Relaxed point defects in NaLiNb2Te4 (Pnnm)

Each is one defect in a periodic cell, named by the atoms that it adds and removes. Nearby atoms may have rearranged, and its site needn't be the most stable one. Unless it was free, the lattice is the bulk crystal's, which may come from another functional.

Nb in place of one Li atom (Li7Na8Nb17Te32, charge -3, atomic moments summing to 0.8 μB), relaxed in r2SCAN+rVV10:
64
Lattice="-6.5622 0 7.5708 -6.5622 0 -7.5708 0 -15.4423 0" pbc="T T T"
Te -7.698 -13.31 -5.68
Te -7.639 -9.728 -5.694
Te -5.535 -5.757 -5.744
Te -5.443 -2.02 -5.697
Li -6.58 -7.72 -3.943
Nb -6.469 -3.87 -3.871
Na -6.591 -15.432 -3.775
Te -4.357 -13.368 -3.789
Nb -6.545 -11.571 -3.8
Te -4.415 -9.768 -3.786
Te -8.686 -5.625 -3.765
Te -8.747 -2.12 -3.767
Te -7.705 -13.325 -1.896
Nb -9.881 -11.537 -1.911
Nb -3.305 -11.539 -1.894
Te -7.642 -9.779 -1.901
Na -9.841 -7.696 -1.888
Na -3.233 -7.684 -1.883
Te -5.47 -5.678 -1.922
Nb -9.966 -3.903 -1.886
Nb -3.255 -3.907 -1.894
Te -5.405 -2.103 -1.915
Li -3.26 -0.066 -1.927
Li -9.831 -0.031 -1.899
Na -0.034 -15.401 -0.005
Te -4.363 -13.36 -0.005
Te -10.927 -13.331 -0.004
Nb -6.561 -11.572 -0.006
Te -4.411 -9.775 -0.005
Te -10.979 -9.735 -0.004
Nb -0.034 -7.829 -0.006
Li -6.562 -7.699 -0.004
Te -2.078 -5.673 -0.003
Te -8.703 -5.609 -0.005
Nb -6.475 -3.873 -0.004
Nb -13.08 -3.823 -0.004
Te -8.764 -2.134 -0.005
Te -2.199 -2.085 -0.006
Na -6.576 -0.022 -0.007
Te -7.704 -13.326 1.885
Nb -9.88 -11.538 1.903
Nb -3.305 -11.538 1.884
Te -7.64 -9.78 1.891
Na -9.836 -7.695 1.876
Na -3.235 -7.685 1.876
Te -5.469 -5.678 1.914
Nb -9.964 -3.902 1.877
Nb -3.254 -3.905 1.885
Te -5.405 -2.102 1.906
Li -3.258 -0.068 1.918
Li -9.83 -0.029 1.891
Na -6.589 -15.43 3.765
Te -4.354 -13.368 3.78
Nb -6.544 -11.574 3.79
Te -4.417 -9.769 3.776
Te -8.687 -5.625 3.755
Te -8.747 -2.12 3.76
Li -6.581 -7.709 3.937
Nb -6.472 -3.871 3.859
Te -7.7 -13.311 5.671
Te -7.639 -9.729 5.681
Te -5.536 -5.755 5.734
Te -5.445 -2.021 5.686
Nb -6.563 -11.557 7.565

Nb in place of one Te atom (Li8Na8Nb17Te31, charge -1, atomic moments summing to 1.4 μB), relaxed in r2SCAN+rVV10:
64
Lattice="-6.5622 0 7.5708 -6.5622 0 -7.5708 0 -15.4423 0" pbc="T T T"
Te -7.679 -13.376 -5.678
Te -7.625 -9.856 -5.698
Te -5.51 -5.657 -5.688
Te -5.444 -2.093 -5.675
Li -6.59 -7.705 -3.759
Te -8.727 -5.64 -3.784
Nb -6.562 -3.856 -3.781
Te -8.783 -2.094 -3.786
Na -6.606 -0.002 -3.768
Te -4.419 -13.403 -3.746
Nb -6.617 -11.61 -3.729
Te -4.53 -9.707 -3.652
Nb -9.85 -11.456 -2.189
Li -3.254 -15.349 -1.886
Nb -3.332 -11.581 -1.866
Te -7.64 -9.746 -1.891
Na -9.908 -7.77 -1.895
Te -5.486 -5.651 -1.883
Nb -9.855 -3.892 -1.888
Nb -3.273 -3.876 -1.877
Te -5.434 -2.098 -1.887
Li -9.854 -0.126 -1.867
Te -7.843 -13.392 -1.841
Na -3.235 -7.729 -1.844
Na -12.801 -15.247 0
Te -4.403 -13.391 -0.001
Nb -10.291 -12.861 -0.001
Nb -13.03 -11.69 0
Nb -6.618 -11.615 0
Te -10.87 -9.959 0
Te -4.441 -9.831 -0.001
Li -13.061 -7.948 0
Li -6.552 -7.721 0
Te -8.725 -5.658 0
Te -2.134 -5.626 0
Nb -6.57 -3.859 0
Nb -13.122 -3.837 -0.001
Te -8.776 -2.1 -0.001
Te -2.185 -2.042 -0.001
Na -6.594 -0.01 0
Te -7.842 -13.392 1.84
Na -3.235 -7.729 1.843
Li -3.254 -15.349 1.885
Nb -3.332 -11.581 1.864
Te -7.64 -9.747 1.891
Na -9.908 -7.77 1.895
Te -5.485 -5.651 1.882
Nb -9.855 -3.892 1.887
Nb -3.273 -3.875 1.876
Te -5.434 -2.098 1.886
Li -9.854 -0.13 1.865
Nb -9.85 -11.457 2.188
Te -4.418 -13.403 3.745
Nb -6.616 -11.611 3.728
Te -4.531 -9.707 3.652
Li -6.59 -7.705 3.758
Te -8.727 -5.64 3.784
Nb -6.562 -3.856 3.78
Te -8.783 -2.095 3.786
Na -6.606 -0.002 3.768
Te -7.679 -13.377 5.679
Te -7.626 -9.856 5.697
Te -5.51 -5.657 5.687
Te -5.444 -2.093 5.674

Nb in place of one Te atom (Li8Na8Nb17Te31, charge -3, atomic moments summing to 1.3 μB), loosely relaxed in r2SCAN+rVV10:
64
Lattice="-6.5622 0 7.5708 -6.5622 0 -7.5708 0 -15.4423 0" pbc="T T T"
Te -7.651 -13.364 -5.676
Te -7.599 -9.874 -5.71
Te -5.512 -5.662 -5.688
Te -5.447 -2.08 -5.68
Te -8.724 -5.642 -3.786
Nb -6.562 -3.855 -3.783
Te -8.79 -2.099 -3.783
Na -6.642 -0.007 -3.764
Te -4.419 -13.484 -3.699
Nb -6.531 -11.604 -3.723
Li -6.648 -7.85 -3.733
Te -4.508 -9.659 -3.635
Nb -9.983 -11.51 -2.224
Li -3.217 -15.311 -1.853
Te -7.835 -13.389 -1.867
Nb -3.344 -11.587 -1.893
Te -7.689 -9.817 -1.901
Na -9.9 -7.778 -1.893
Te -5.493 -5.664 -1.885
Nb -9.862 -3.894 -1.886
Nb -3.281 -3.877 -1.878
Te -5.441 -2.097 -1.879
Li -9.873 -15.404 -1.799
Na -3.204 -7.74 -1.829
Na -6.604 -15.415 0
Na -12.593 -15.099 0
Te -4.366 -13.393 0
Nb -10.098 -12.819 0.001
Nb -12.928 -11.726 0.001
Nb -6.586 -11.644 0.001
Te -10.84 -9.945 0
Te -4.435 -9.844 0
Li -13.025 -8.057 0
Li -6.598 -7.881 0
Te -8.727 -5.664 -0.001
Te -2.132 -5.623 -0.001
Nb -6.572 -3.864 0
Nb -13.114 -3.836 -0.002
Te -8.783 -2.096 -0.002
Te -2.179 -2.041 -0.001
Li -9.868 -15.416 1.794
Na -3.205 -7.74 1.828
Li -3.216 -15.311 1.852
Te -7.835 -13.39 1.867
Nb -3.344 -11.587 1.893
Te -7.69 -9.816 1.902
Na -9.901 -7.777 1.893
Te -5.494 -5.664 1.885
Nb -9.862 -3.893 1.884
Nb -3.282 -3.877 1.876
Te -5.441 -2.097 1.878
Nb -9.982 -11.509 2.224
Te -4.508 -9.659 3.635
Te -4.42 -13.484 3.699
Nb -6.531 -11.604 3.722
Li -6.648 -7.851 3.734
Te -8.723 -5.641 3.784
Nb -6.562 -3.855 3.782
Te -8.789 -2.099 3.781
Na -6.643 -0.007 3.764
Te -7.65 -13.363 5.677
Te -7.599 -9.875 5.711
Te -5.511 -5.663 5.686
Te -5.445 -2.08 5.678

Nb in place of one Te atom (Li8Na8Nb17Te31, charge -2, atomic moments summing to 0.5 μB), relaxed in r2SCAN+rVV10:
64
Lattice="-6.5622 0 7.5708 -6.5622 0 -7.5708 0 -15.4423 0" pbc="T T T"
Te -7.64 -13.374 -5.681
Te -7.601 -9.863 -5.703
Te -5.511 -5.66 -5.69
Te -5.442 -2.086 -5.677
Te -8.723 -5.641 -3.786
Nb -6.56 -3.857 -3.783
Te -8.787 -2.102 -3.786
Na -6.628 -0.018 -3.761
Te -4.42 -13.462 -3.697
Nb -6.559 -11.607 -3.726
Li -6.635 -7.814 -3.727
Te -4.513 -9.681 -3.626
Nb -9.957 -11.502 -2.231
Li -3.222 -15.335 -1.857
Te -7.834 -13.389 -1.873
Nb -3.321 -11.588 -1.868
Te -7.684 -9.802 -1.904
Na -9.899 -7.776 -1.907
Te -5.494 -5.659 -1.88
Nb -9.86 -3.895 -1.889
Nb -3.28 -3.881 -1.875
Te -5.438 -2.103 -1.881
Li -9.861 -0.005 -1.87
Na -3.216 -7.729 -1.825
Na -12.6 -15.132 -0.001
Te -4.387 -13.397 0
Nb -10.104 -12.793 0
Nb -12.978 -11.696 0
Nb -6.603 -11.637 -0.001
Te -10.846 -9.965 0
Te -4.444 -9.842 0
Li -13.041 -8.037 0
Li -6.593 -7.849 0
Te -8.731 -5.663 -0.001
Te -2.128 -5.624 -0.001
Nb -6.578 -3.862 0.001
Nb -13.12 -3.834 0
Te -8.791 -2.095 -0.001
Te -2.186 -2.041 -0.002
Na -6.604 0 0
Na -3.214 -7.729 1.824
Li -3.221 -15.336 1.856
Te -7.833 -13.389 1.872
Nb -3.319 -11.588 1.867
Te -7.685 -9.802 1.902
Na -9.899 -7.775 1.906
Te -5.492 -5.659 1.881
Nb -9.858 -3.894 1.889
Nb -3.277 -3.88 1.874
Te -5.437 -2.102 1.881
Li -9.856 -0.014 1.866
Nb -9.957 -11.502 2.23
Te -4.511 -9.681 3.624
Te -4.419 -13.462 3.694
Nb -6.559 -11.606 3.726
Li -6.634 -7.815 3.727
Te -8.722 -5.642 3.787
Nb -6.559 -3.857 3.782
Te -8.786 -2.101 3.788
Na -6.628 -0.017 3.762
Te -7.641 -13.373 5.681
Te -7.603 -9.863 5.703
Te -5.513 -5.66 5.689
Te -5.444 -2.086 5.677

Nb in place of one Te atom (Li8Na8Nb17Te31, charge -4, atomic moments summing to 0.7 μB), relaxed in r2SCAN+rVV10:
64
Lattice="-6.5622 0 7.5708 -6.5622 0 -7.5708 0 -15.4423 0" pbc="T T T"
Te -7.653 -13.355 -5.684
Te -7.606 -9.878 -5.712
Te -5.518 -5.674 -5.693
Te -5.452 -2.077 -5.675
Te -8.73 -5.649 -3.78
Nb -6.57 -3.87 -3.783
Te -8.794 -2.095 -3.775
Na -6.636 -0.003 -3.765
Te -4.416 -13.477 -3.718
Nb -6.529 -11.601 -3.715
Li -6.652 -7.853 -3.737
Te -4.51 -9.649 -3.638
Nb -9.966 -11.495 -2.224
Li -3.216 -15.305 -1.863
Te -7.833 -13.384 -1.864
Nb -3.372 -11.59 -1.894
Te -7.68 -9.807 -1.898
Na -9.904 -7.779 -1.891
Te -5.491 -5.673 -1.887
Nb -9.872 -3.897 -1.879
Nb -3.276 -3.881 -1.887
Te -5.447 -2.108 -1.878
Na -3.199 -7.737 -1.831
Li -9.882 -15.393 -1.748
Na -6.623 -15.425 -0.001
Na -12.541 -15.086 0
Te -4.369 -13.41 -0.001
Nb -10.085 -12.815 0.001
Nb -12.898 -11.733 0.001
Nb -6.569 -11.644 0.001
Te -10.832 -9.937 0
Te -4.433 -9.832 -0.001
Li -13.015 -8.074 0
Li -6.597 -7.873 0
Te -8.736 -5.678 0
Te -2.131 -5.62 0
Nb -6.584 -3.883 0
Nb -13.104 -3.834 -0.002
Te -8.787 -2.102 -0.001
Te -2.18 -2.045 -0.001
Li -9.878 -15.404 1.742
Na -3.2 -7.737 1.83
Li -3.216 -15.306 1.861
Te -7.833 -13.384 1.865
Nb -3.372 -11.59 1.894
Te -7.68 -9.806 1.898
Na -9.905 -7.779 1.891
Te -5.492 -5.673 1.887
Nb -9.874 -3.897 1.877
Nb -3.278 -3.881 1.885
Te -5.448 -2.107 1.878
Nb -9.966 -11.494 2.224
Te -4.509 -9.649 3.639
Te -4.415 -13.478 3.718
Nb -6.528 -11.601 3.715
Li -6.652 -7.854 3.738
Te -8.73 -5.649 3.777
Nb -6.57 -3.869 3.783
Te -8.794 -2.095 3.773
Na -6.637 -0.003 3.766
Te -7.653 -13.354 5.685
Te -7.606 -9.879 5.713
Te -5.516 -5.674 5.691
Te -5.449 -2.077 5.673

Te in place of one Na atom (Li8Na7Nb16Te33, charge +1), relaxed in r2SCAN+rVV10:
64
Lattice="-6.5622 0 7.5708 -6.5622 0 -7.5708 0 -15.4423 0" pbc="T T T"
Te -7.655 -9.881 -5.757
Te -5.488 -5.699 -5.677
Te -5.407 -2.201 -5.662
Te -7.91 -13.262 -5.542
Na -6.576 -0.048 -3.929
Te -4.414 -13.384 -3.816
Nb -6.555 -11.551 -3.787
Te -4.474 -9.68 -3.802
Li -6.559 -7.602 -3.791
Te -8.708 -5.675 -3.808
Nb -6.549 -3.906 -3.771
Te -8.754 -2.127 -3.775
Nb -9.846 -11.496 -2.027
Nb -3.434 -11.497 -1.973
Te -7.673 -13.319 -1.932
Te -7.644 -9.737 -1.919
Na -9.848 -7.704 -1.853
Na -3.244 -7.72 -1.862
Te -5.46 -5.666 -1.88
Nb -9.817 -3.951 -1.9
Nb -3.254 -3.892 -1.882
Te -5.424 -2.105 -1.908
Li -9.876 -0.208 -1.919
Li -3.265 -0.177 -1.883
Te -12.716 -14.853 -0.025
Te -4.408 -13.308 -0.002
Te -10.5 -13.222 -0.001
Nb -13.077 -11.804 -0.007
Nb -6.62 -11.554 -0.002
Te -11.011 -9.864 -0.004
Te -4.467 -9.767 0
Li -13.119 -7.636 -0.002
Li -6.529 -7.622 -0.004
Te -8.667 -5.672 -0.004
Te -2.139 -5.643 0
Nb -13.1 -3.891 -0.002
Nb -6.531 -3.862 -0.005
Te -8.767 -2.127 -0.005
Te -2.147 -2.072 -0.002
Na -6.583 -0.019 -0.004
Na -9.849 -7.705 1.843
Te -7.672 -13.32 1.928
Te -7.643 -9.735 1.914
Na -3.246 -7.72 1.86
Te -5.462 -5.665 1.871
Nb -9.82 -3.949 1.889
Nb -3.258 -3.891 1.878
Te -5.427 -2.105 1.899
Li -9.875 -0.213 1.909
Li -3.268 -0.175 1.883
Nb -9.844 -11.494 2.02
Nb -3.432 -11.501 1.974
Te -4.415 -13.388 3.813
Nb -6.553 -11.551 3.78
Te -4.476 -9.681 3.799
Li -6.562 -7.601 3.787
Te -8.713 -5.674 3.798
Nb -6.55 -3.907 3.765
Te -8.757 -2.128 3.767
Na -6.576 -0.052 3.928
Te -7.915 -13.258 5.529
Te -7.653 -9.879 5.748
Te -5.487 -5.699 5.673
Te -5.403 -2.206 5.657

Te in place of one Na atom (Li8Na7Nb16Te33, charge -1), loosely relaxed in r2SCAN+rVV10:
64
Lattice="-6.5622 0 7.5708 -6.5622 0 -7.5708 0 -15.4423 0" pbc="T T T"
Te -7.602 -9.674 -5.665
Te -5.431 -2.177 -5.733
Te -7.616 -13.12 -5.593
Te -5.425 -5.758 -5.597
Na -6.587 -15.438 -3.96
Te -4.347 -13.275 -3.787
Te -4.348 -9.724 -3.805
Li -6.534 -7.823 -3.767
Nb -6.543 -3.894 -3.784
Te -8.771 -2.126 -3.82
Nb -6.516 -11.443 -3.729
Te -8.654 -5.724 -3.741
Li -3.328 -15.238 -1.996
Nb -3.32 -4.049 -2.017
Te -7.66 -13.294 -1.903
Nb -9.824 -11.506 -1.864
Nb -3.262 -11.46 -1.896
Te -7.631 -9.707 -1.857
Na -9.795 -7.715 -1.852
Na -3.3 -7.71 -1.921
Te -5.542 -5.72 -1.885
Nb -9.82 -3.922 -1.929
Te -5.38 -2.121 -1.915
Li -9.925 -15.42 -1.811
Na -6.523 -15.432 -0.002
Te -10.961 -13.326 0.001
Te -4.384 -13.237 0.004
Nb -13.098 -11.47 -0.004
Nb -6.574 -11.514 0
Te -10.942 -9.74 0.001
Te -4.411 -9.726 -0.002
Li -13.086 -7.699 -0.002
Li -6.579 -7.743 0
Te -2.138 -5.789 -0.004
Te -8.689 -5.625 -0.004
Nb -12.959 -4.079 -0.003
Nb -6.525 -3.861 -0.004
Te -2.15 -2.679 -0.01
Te -8.761 -2.111 -0.004
Te -1.539 -0.128 0.061
Li -9.925 -15.42 1.812
Na -9.794 -7.715 1.848
Te -7.661 -13.295 1.902
Nb -9.826 -11.508 1.868
Nb -3.265 -11.454 1.899
Te -7.632 -9.709 1.857
Na -3.299 -7.711 1.919
Te -5.54 -5.719 1.879
Nb -9.817 -3.924 1.925
Te -5.381 -2.123 1.909
Li -3.371 -15.249 2.037
Nb -3.317 -4.047 2.005
Nb -6.522 -11.445 3.732
Te -8.651 -5.727 3.735
Te -4.35 -13.268 3.793
Te -4.353 -9.723 3.809
Li -6.534 -7.824 3.765
Nb -6.543 -3.894 3.779
Te -8.768 -2.124 3.816
Na -6.583 -15.439 3.946
Te -7.615 -13.136 5.593
Te -5.425 -5.757 5.592
Te -7.606 -9.675 5.664
Te -5.435 -2.175 5.728

Te in place of one Na atom (Li8Na7Nb16Te33, charge -3), loosely relaxed in r2SCAN+rVV10:
64
Lattice="-6.5622 0 7.5708 -6.5622 0 -7.5708 0 -15.4423 0" pbc="T T T"
Li -6.561 -7.711 -7.57
Te -5.467 -2.21 -5.73
Te -7.587 -13.071 -5.613
Te -7.597 -9.636 -5.639
Te -5.482 -5.757 -5.638
Na -6.6 -15.44 -4.017
Te -4.327 -13.289 -3.769
Te -4.341 -9.706 -3.808
Li -6.56 -7.754 -3.778
Te -8.709 -5.729 -3.76
Nb -6.578 -3.92 -3.79
Te -8.806 -2.144 -3.819
Nb -6.498 -11.422 -3.716
Nb -3.367 -4.069 -1.953
Te -7.655 -13.3 -1.917
Nb -9.811 -11.491 -1.874
Nb -3.245 -11.443 -1.901
Na -9.804 -7.701 -1.867
Na -3.315 -7.716 -1.919
Te -5.579 -5.755 -1.892
Nb -9.85 -3.952 -1.902
Te -5.448 -2.134 -1.923
Li -9.932 -0.024 -1.861
Te -7.612 -9.708 -1.838
Li -3.103 -15.415 -1.733
Na -6.525 -15.426 -0.002
Te -0.995 -15.434 0.022
Te -10.946 -13.282 -0.001
Te -4.305 -13.268 0
Nb -6.546 -11.544 0
Nb -13.056 -11.385 -0.001
Te -10.893 -9.699 0
Te -4.407 -9.729 -0.001
Li -6.601 -7.713 0.001
Te -2.2 -5.811 -0.002
Te -8.716 -5.664 -0.001
Nb -0.006 -4.047 -0.001
Nb -6.562 -3.89 -0.001
Te -2.33 -2.511 -0.005
Te -8.787 -2.119 -0.001
Li -3.118 -15.416 1.748
Te -7.613 -9.711 1.841
Te -7.655 -13.301 1.917
Nb -9.812 -11.493 1.874
Nb -3.247 -11.441 1.902
Na -9.804 -7.702 1.866
Na -3.315 -7.716 1.917
Te -5.577 -5.753 1.891
Nb -3.366 -4.066 1.947
Nb -9.849 -3.953 1.9
Te -5.449 -2.133 1.92
Li -9.934 -0.023 1.86
Nb -6.5 -11.426 3.721
Te -4.327 -13.289 3.772
Te -4.344 -9.705 3.809
Li -6.561 -7.755 3.777
Te -8.707 -5.73 3.755
Nb -6.578 -3.919 3.789
Te -8.806 -2.143 3.817
Na -6.598 -15.44 4.009
Te -7.589 -13.079 5.617
Te -7.598 -9.637 5.64
Te -5.482 -5.756 5.637
Te -5.47 -2.207 5.732

Te in place of one Li atom (Li7Na8Nb16Te33, charge +1), relaxed in r2SCAN+rVV10:
64
Lattice="-6.5622 0 7.5708 -6.5622 0 -7.5708 0 -15.4423 0" pbc="T T T"
Te -7.639 -13.306 -5.71
Te -5.49 -5.564 -5.688
Te -5.432 -2.038 -5.68
Te -7.745 -9.958 -5.303
Na -6.562 -15.436 -3.825
Te -4.279 -13.471 -3.793
Te -4.401 -9.83 -3.784
Li -6.526 -7.464 -3.804
Te -8.735 -5.581 -3.8
Nb -6.566 -3.794 -3.792
Te -8.767 -2.02 -3.782
Nb -6.463 -11.703 -3.673
Te -7.665 -13.447 -1.862
Nb -9.765 -11.624 -1.942
Nb -3.335 -11.629 -1.884
Na -9.863 -7.682 -1.892
Te -5.479 -5.591 -1.896
Nb -9.842 -3.819 -1.901
Nb -3.299 -3.781 -1.918
Te -5.46 -2.041 -1.903
Li -9.843 -0.08 -1.889
Li -3.275 -0.095 -1.887
Te -7.571 -9.845 -1.847
Na -3.233 -7.676 -1.834
Na -13.101 -15.434 -0.005
Te -4.313 -13.466 -0.007
Te -10.955 -13.28 -0.005
Nb -6.508 -11.67 -0.004
Nb -0.054 -11.403 0
Te -10.767 -9.905 -0.014
Te -4.385 -9.832 -0.004
Te -0.528 -8.333 0.02
Li -6.549 -7.57 -0.005
Te -8.727 -5.584 -0.005
Te -2.2 -5.453 -0.004
Nb -6.57 -3.799 -0.006
Te -8.779 -2.033 -0.009
Te -2.218 -1.994 -0.004
Na -6.54 -0.043 -0.003
Te -7.573 -9.843 1.842
Na -3.246 -7.674 1.831
Te -7.669 -13.447 1.853
Nb -9.771 -11.618 1.929
Nb -3.339 -11.636 1.874
Na -9.872 -7.692 1.87
Te -5.483 -5.592 1.886
Nb -9.839 -3.813 1.889
Nb -3.302 -3.782 1.906
Te -5.462 -2.042 1.894
Li -9.844 -0.087 1.873
Li -3.272 -0.09 1.883
Nb -6.471 -11.704 3.666
Na -6.564 -15.433 3.818
Te -4.283 -13.476 3.784
Te -4.4 -9.84 3.775
Li -6.554 -7.476 3.784
Te -8.738 -5.582 3.784
Nb -6.568 -3.796 3.782
Te -8.765 -2.016 3.772
Te -7.732 -9.948 5.303
Te -7.64 -13.302 5.705
Te -5.495 -5.572 5.676
Te -5.432 -2.041 5.667
Nb -6.556 -3.772 7.564

Te in place of one Li atom (Li7Na8Nb16Te33, charge -1), loosely relaxed in r2SCAN+rVV10:
64
Lattice="-6.5622 0 7.5708 -6.5622 0 -7.5708 0 -15.4423 0" pbc="T T T"
Te -7.677 -13.455 -5.672
Te -5.437 -5.506 -5.696
Te -5.339 -1.968 -5.626
Te -7.601 -10.014 -5.545
Li -6.626 -7.678 -4.187
Na -6.527 -15.409 -3.769
Te -4.292 -13.484 -3.809
Te -4.41 -9.928 -3.823
Te -8.686 -5.579 -3.81
Nb -6.534 -3.757 -3.786
Te -8.716 -1.957 -3.76
Nb -6.521 -11.767 -3.727
Na -3.426 -7.796 -2.026
Nb -3.298 -3.728 -1.986
Li -9.796 -15.413 -1.861
Li -3.252 -15.406 -1.892
Te -7.688 -13.453 -1.855
Nb -9.821 -11.653 -1.881
Nb -3.286 -11.683 -1.916
Te -7.612 -9.874 -1.909
Na -9.87 -7.733 -1.865
Te -5.462 -5.574 -1.905
Nb -9.768 -3.792 -1.926
Te -5.449 -2.006 -1.886
Te -1.224 -7.623 -0.138
Te -10.896 -13.448 -0.007
Te -4.341 -13.449 -0.002
Nb -13.111 -11.703 0.003
Nb -6.56 -11.678 -0.004
Te -10.974 -9.895 -0.006
Te -4.397 -9.91 -0.012
Li -6.537 -7.81 -0.002
Te -8.682 -5.574 0.002
Te -2.122 -5.132 0.016
Nb -6.52 -3.792 0.006
Nb -12.977 -3.632 0.002
Te -8.73 -2.032 0.005
Te -2.211 -1.94 0.004
Na -13.083 -0.009 -0.001
Na -6.535 -0.006 -0.005
Te -7.685 -13.458 1.844
Li -9.796 -15.413 1.86
Li -3.253 -15.408 1.885
Nb -9.817 -11.658 1.863
Nb -3.276 -11.669 1.902
Te -7.613 -9.876 1.898
Na -3.345 -7.794 1.948
Na -9.874 -7.731 1.855
Te -5.455 -5.584 1.911
Nb -9.782 -3.8 1.927
Te -5.451 -2.002 1.89
Nb -3.303 -3.723 2.002
Nb -6.506 -11.772 3.708
Na -6.528 -15.41 3.768
Te -4.283 -13.482 3.79
Te -4.403 -9.91 3.799
Te -8.69 -5.576 3.814
Nb -6.53 -3.76 3.783
Te -8.719 -1.967 3.763
Li -6.647 -7.663 4.226
Te -7.609 -10.052 5.53
Te -5.338 -1.968 5.626
Te -7.673 -13.459 5.665
Te -5.415 -5.491 5.695

Te in place of one Li atom (Li7Na8Nb16Te33, charge -3), loosely relaxed in r2SCAN+rVV10:
64
Lattice="-6.5622 0 7.5708 -6.5622 0 -7.5708 0 -15.4423 0" pbc="T T T"
Te -7.693 -13.511 -5.651
Te -5.441 -5.427 -5.708
Te -7.612 -10.116 -5.569
Te -5.381 -1.962 -5.649
Li -6.788 -7.587 -4.767
Na -6.547 -15.431 -3.772
Te -4.303 -13.526 -3.804
Te -4.407 -9.917 -3.788
Te -8.723 -5.547 -3.831
Nb -6.557 -3.727 -3.78
Te -8.751 -1.937 -3.77
Nb -6.515 -11.805 -3.71
Li -3.275 -15.438 -1.899
Te -7.694 -13.482 -1.85
Nb -9.824 -11.696 -1.884
Nb -3.294 -11.726 -1.919
Te -7.63 -9.9 -1.915
Na -9.882 -7.72 -1.876
Te -5.482 -5.559 -1.908
Nb -9.782 -3.752 -1.905
Nb -3.338 -3.664 -1.939
Te -5.484 -1.962 -1.893
Li -9.807 -0.04 -1.872
Na -3.275 -7.741 -1.808
Te -10.859 -13.513 0
Te -4.362 -13.48 -0.002
Nb -13.084 -11.809 0.001
Nb -6.58 -11.696 -0.002
Te -10.966 -9.962 -0.001
Te -4.38 -9.943 -0.002
Li -6.54 -7.922 -0.001
Te -0.765 -7.736 -0.001
Te -8.689 -5.553 0.001
Te -2.288 -5.224 0.002
Nb -6.532 -3.756 0
Nb -0.005 -3.62 0
Te -8.74 -1.986 0
Te -2.262 -1.866 0
Na -13.092 -0.009 0
Na -6.551 -0.002 -0.002
Te -7.695 -13.481 1.847
Na -3.273 -7.741 1.806
Li -3.277 -15.44 1.899
Nb -9.826 -11.695 1.885
Nb -3.296 -11.726 1.917
Te -7.632 -9.901 1.911
Na -9.877 -7.72 1.877
Te -5.482 -5.558 1.908
Nb -9.782 -3.751 1.906
Nb -3.339 -3.663 1.939
Te -5.484 -1.96 1.892
Li -9.806 -0.038 1.872
Nb -6.514 -11.805 3.707
Na -6.547 -15.43 3.771
Te -4.302 -13.525 3.803
Te -4.405 -9.919 3.789
Te -8.721 -5.547 3.831
Nb -6.556 -3.726 3.779
Te -8.751 -1.937 3.771
Li -6.793 -7.584 4.784
Te -7.692 -13.51 5.65
Te -7.61 -10.117 5.568
Te -5.381 -1.961 5.648
Te -5.441 -5.425 5.706

Te in place of one Li atom (Li7Na8Nb16Te33, charge -2, atomic moments summing to 0.8 μB), loosely relaxed in r2SCAN+rVV10:
64
Lattice="-6.5622 0 7.5708 -6.5622 0 -7.5708 0 -15.4423 0" pbc="T T T"
Te -7.688 -13.493 -5.66
Te -5.421 -5.455 -5.71
Te -5.351 -1.963 -5.636
Te -7.615 -10.1 -5.544
Li -6.815 -7.591 -4.757
Na -6.538 -15.422 -3.77
Te -4.299 -13.517 -3.806
Te -4.415 -9.929 -3.801
Te -8.7 -5.56 -3.832
Nb -6.539 -3.738 -3.783
Te -8.729 -1.947 -3.764
Nb -6.515 -11.803 -3.707
Nb -3.31 -3.683 -1.964
Li -3.264 -15.433 -1.894
Nb -9.83 -11.682 -1.878
Nb -3.299 -11.715 -1.918
Te -7.628 -9.903 -1.908
Na -3.399 -7.777 -1.916
Na -9.856 -7.728 -1.882
Te -5.465 -5.557 -1.905
Nb -9.767 -3.774 -1.915
Te -5.461 -1.975 -1.892
Li -9.798 -0.017 -1.868
Te -7.702 -13.481 -1.848
Te -10.884 -13.484 0
Te -4.36 -13.475 -0.001
Nb -13.1 -11.763 0
Nb -6.581 -11.701 0
Te -10.977 -9.923 0
Te -4.4 -9.946 -0.001
Li -6.56 -7.927 0
Te -1.095 -7.703 0
Te -8.672 -5.562 0
Te -2.188 -5.151 0
Nb -6.519 -3.767 0
Nb -13.048 -3.615 -0.001
Te -8.73 -2.009 0
Te -2.232 -1.887 -0.001
Na -13.084 -0.01 0
Na -6.543 -0.007 0
Te -7.703 -13.481 1.847
Li -3.264 -15.434 1.893
Nb -9.831 -11.682 1.878
Nb -3.3 -11.714 1.917
Te -7.629 -9.903 1.907
Na -3.399 -7.778 1.916
Na -9.856 -7.728 1.882
Te -5.466 -5.557 1.905
Nb -9.768 -3.774 1.915
Te -5.461 -1.975 1.893
Li -9.798 -0.017 1.868
Nb -3.31 -3.683 1.963
Nb -6.515 -11.803 3.705
Na -6.539 -15.421 3.77
Te -4.298 -13.517 3.806
Te -4.415 -9.929 3.802
Te -8.7 -5.559 3.831
Nb -6.539 -3.738 3.782
Te -8.729 -1.947 3.764
Li -6.819 -7.589 4.767
Te -7.615 -10.1 5.543
Te -5.35 -1.962 5.636
Te -7.688 -13.493 5.66
Te -5.42 -5.455 5.708
